Relaxed structures: Cmc21 HfGeTe4(010) on Pm-3m RbCaF3(110)

2 cells of HfGeTe4(010) on 3 of RbCaF3(110), with [100] along [1-11]; the film is strained by −1.5% and −3.5% in the plane and +2.7% along its normal. The learned potential PET-MAD placed the film on the substrate, for up to three pairs of terminations. DFT then relaxed up to 6 Å on each side of the interface, with the rest of the substrate held and the rest of the film rigid, and the same atoms of each slab alone.

The interface (18 Ca, 54 F, 12 Ge, 12 Hf, 18 Rb and 48 Te atoms), relaxed in r2SCAN+rVV10:
162
Lattice="4.4376 6.2758 0 -8.8753 6.2758 0 0 0 57.6" pbc="T T F"
F -2.216 1.978 6.974
F -6.654 8.254 6.974
F -2.216 8.254 6.974
F -4.434 5.999 7.873
F 0.004 5.999 7.873
F -4.434 12.275 7.873
Ca -6.652 6.368 7.997
Ca -2.214 6.368 7.997
Ca 2.224 6.368 7.997
Rb 0.003 3.101 8.08
Rb -4.435 9.377 8.08
Rb 0.003 9.377 8.08
F -2.219 4.557 9.361
F 2.219 4.557 9.361
F -2.219 10.833 9.361
F -6.662 7.575 9.808
F -2.224 7.575 9.808
F 2.213 7.575 9.808
Ca -2.217 3.124 11.097
F -4.436 3.17 11.119
F 0.002 3.17 11.119
Ca -6.654 9.4 11.097
F -4.436 9.446 11.119
Ca -2.217 9.4 11.097
Rb -4.436 6.248 11.191
Rb 0.001 6.248 11.191
Rb -4.437 12.524 11.191
F -2.219 1.569 12.689
F -6.656 4.707 12.689
F -2.219 4.707 12.689
F 2.219 4.707 12.689
F -6.656 7.845 12.689
F -2.219 7.845 12.689
F 0 0 14.258
Rb -4.438 3.138 14.258
Rb 0 3.138 14.258
Ca -6.656 6.276 14.258
F -4.438 6.276 14.258
Ca -2.219 6.276 14.258
F 0 6.276 14.258
Ca 2.219 6.276 14.258
Rb -4.438 9.414 14.258
F -2.219 1.569 15.827
F -6.657 4.707 15.827
F -2.219 4.707 15.827
F 2.219 4.707 15.827
F -6.656 7.845 15.827
F -2.219 7.845 15.827
Rb 0 0 17.396
F -4.438 3.138 17.396
Ca -2.219 3.138 17.396
F 0 3.138 17.396
Ca 2.219 3.138 17.396
Rb -4.438 6.276 17.396
Rb 0 6.276 17.396
F -4.438 9.414 17.396
Ca -2.219 9.414 17.396
F -2.219 1.569 18.965
F -6.656 4.707 18.965
F -2.219 4.707 18.965
F 2.219 4.707 18.965
F -6.656 7.845 18.965
F -2.219 7.845 18.965
F -0.008 0.017 20.521
Rb 0.001 3.101 20.477
Ca -6.67 6.276 20.542
F -4.442 6.313 20.508
Ca -2.214 6.264 20.537
F -0.001 6.322 20.525
Rb -4.447 9.401 20.48
Rb -0.005 9.381 20.473
Ca 2.213 6.263 20.555
F -2.21 4.435 21.812
F 2.184 4.452 21.86
F -2.211 10.76 21.851
F -2.254 7.727 22.237
F -6.673 7.713 22.276
F 2.234 7.69 22.287
Rb -4.438 6.273 23.403
F -0.01 9.218 23.546
Ca -2.224 3.236 23.633
Rb 4.386 6.249 23.634
Rb 0.01 6.271 23.601
Ca -2.232 9.507 23.622
F -0.016 2.899 23.721
Ca 2.194 3.24 23.678
F -4.455 9.233 23.65
F -2.219 5.147 24.586
F -6.705 5.149 24.7
F 2.187 5.114 24.701
Te -4.784 4.551 26.54
Te -2.635 7.761 26.538
Te -2.782 3.215 27.843
Te -0.608 6.365 27.751
Te -5.892 7.73 28.095
Te -3.672 10.879 28.09
Hf -3.408 5.972 28.692
Hf -1.187 9.116 28.692
Te 0.337 3.347 29.872
Ge -7.321 6.383 29.904
Te 2.55 6.477 29.871
Ge -5.1 9.541 29.895
Ge -1.754 4.823 30.647
Ge 0.461 7.955 30.645
Te -5.226 4.911 30.715
Te -3.018 8.053 30.704
Hf -0.087 1.288 31.904
Hf 2.131 4.425 31.909
Te -2.543 3.023 32.437
Te -0.324 6.161 32.437
Te -6.159 7.927 32.744
Te -3.94 11.065 32.744
Te 0.775 3.039 34.111
Te 2.994 6.177 34.111
Te -3.658 6.18 34.768
Te -1.439 9.318 34.768
Te -1.726 4.776 36.134
Te 0.493 7.913 36.134
Te -6.979 6.171 36.444
Te -4.76 9.309 36.444
Hf -4.53 4.442 36.972
Hf -2.312 7.58 36.972
Te -0.777 1.79 38.18
Te 1.442 4.928 38.18
Ge -6.205 7.965 38.241
Ge -3.986 11.103 38.241
Ge -2.883 3.247 38.952
Ge -0.664 6.385 38.952
Te -4.102 6.498 39.012
Te -1.883 9.636 39.012
Hf 1.018 2.873 40.218
Hf 3.237 6.011 40.218
Te -1.433 4.592 40.75
Te 0.785 7.73 40.75
Te -7.268 6.358 41.057
Te -5.05 9.496 41.057
Te -0.334 1.47 42.424
Te 1.885 4.608 42.424
Te -4.768 4.611 43.081
Te -2.549 7.749 43.081
Te -2.836 3.207 44.447
Te -0.617 6.345 44.447
Te -5.869 7.74 44.757
Te -3.65 10.878 44.757
Hf -3.421 6.011 45.285
Hf -1.202 9.149 45.285
Te 0.32 3.364 46.464
Ge -7.319 6.413 46.54
Te 2.539 6.501 46.464
Ge -5.1 9.551 46.54
Ge -1.781 4.832 47.259
Te -5.228 4.934 47.319
Ge 0.438 7.97 47.259
Te -3.009 8.072 47.319
Hf -0.084 1.294 48.5
Hf 2.135 4.431 48.5
Te -2.568 3.036 49.063
Te -0.349 6.174 49.063
Te -6.152 7.932 49.387
Te -3.933 11.07 49.387
Te 0.742 3.067 50.67
Te 2.96 6.205 50.67

The strained slab of Cmc21 HfGeTe4(010) alone (12 Ge, 12 Hf and 48 Te atoms), relaxed in r2SCAN+rVV10:
72
Lattice="4.4376 6.2758 0 -8.8753 6.2758 0 0 0 38.4" pbc="T T F"
Te -4.829 4.66 7.114
Te -2.61 7.798 7.114
Te -2.852 3.262 8.393
Te -0.633 6.4 8.393
Te -5.904 7.772 8.718
Te -3.685 10.91 8.718
Hf -3.431 6.024 9.285
Hf -1.212 9.162 9.285
Te 0.313 3.378 10.473
Ge -7.333 6.429 10.519
Te 2.532 6.516 10.473
Ge -5.114 9.566 10.519
Ge -1.78 4.856 11.247
Ge 0.439 7.994 11.247
Te -5.242 4.952 11.318
Te -3.023 8.09 11.318
Hf -0.109 1.322 12.51
Hf 2.109 4.46 12.51
Te -2.564 3.057 13.039
Te -0.345 6.195 13.039
Te -6.18 7.961 13.346
Te -3.961 11.099 13.346
Te 0.754 3.073 14.713
Te 2.973 6.211 14.713
Te -3.679 6.214 15.369
Te -1.46 9.352 15.369
Te -1.747 4.81 16.735
Te 0.472 7.947 16.735
Te -7 6.205 17.046
Te -4.781 9.343 17.046
Hf -4.551 4.476 17.574
Hf -2.333 7.614 17.574
Te -0.798 1.824 18.782
Te 1.421 4.962 18.782
Ge -6.226 7.999 18.842
Ge -4.007 11.137 18.842
Ge -2.904 3.281 19.554
Ge -0.685 6.419 19.554
Te -4.123 6.532 19.613
Te -1.904 9.669 19.613
Hf 0.997 2.907 20.82
Hf 3.216 6.045 20.82
Te -1.454 4.626 21.352
Te 0.765 7.764 21.352
Te -7.289 6.392 21.659
Te -5.071 9.53 21.659
Te -0.355 1.504 23.025
Te 1.864 4.642 23.025
Te -4.789 4.645 23.682
Te -2.57 7.783 23.682
Te -2.856 3.241 25.048
Te -0.638 6.379 25.048
Te -5.89 7.774 25.358
Te -3.671 10.912 25.358
Hf -3.442 6.045 25.886
Hf -1.223 9.183 25.886
Te 0.299 3.397 27.066
Ge -7.34 6.447 27.142
Te 2.518 6.535 27.066
Ge -5.121 9.585 27.142
Ge -1.802 4.866 27.86
Te -5.249 4.968 27.921
Ge 0.417 8.004 27.86
Te -3.03 8.106 27.921
Hf -0.105 1.327 29.101
Hf 2.114 4.465 29.101
Te -2.589 3.07 29.664
Te -0.37 6.208 29.664
Te -6.173 7.966 29.989
Te -3.954 11.104 29.989
Te 0.721 3.101 31.271
Te 2.939 6.239 31.271
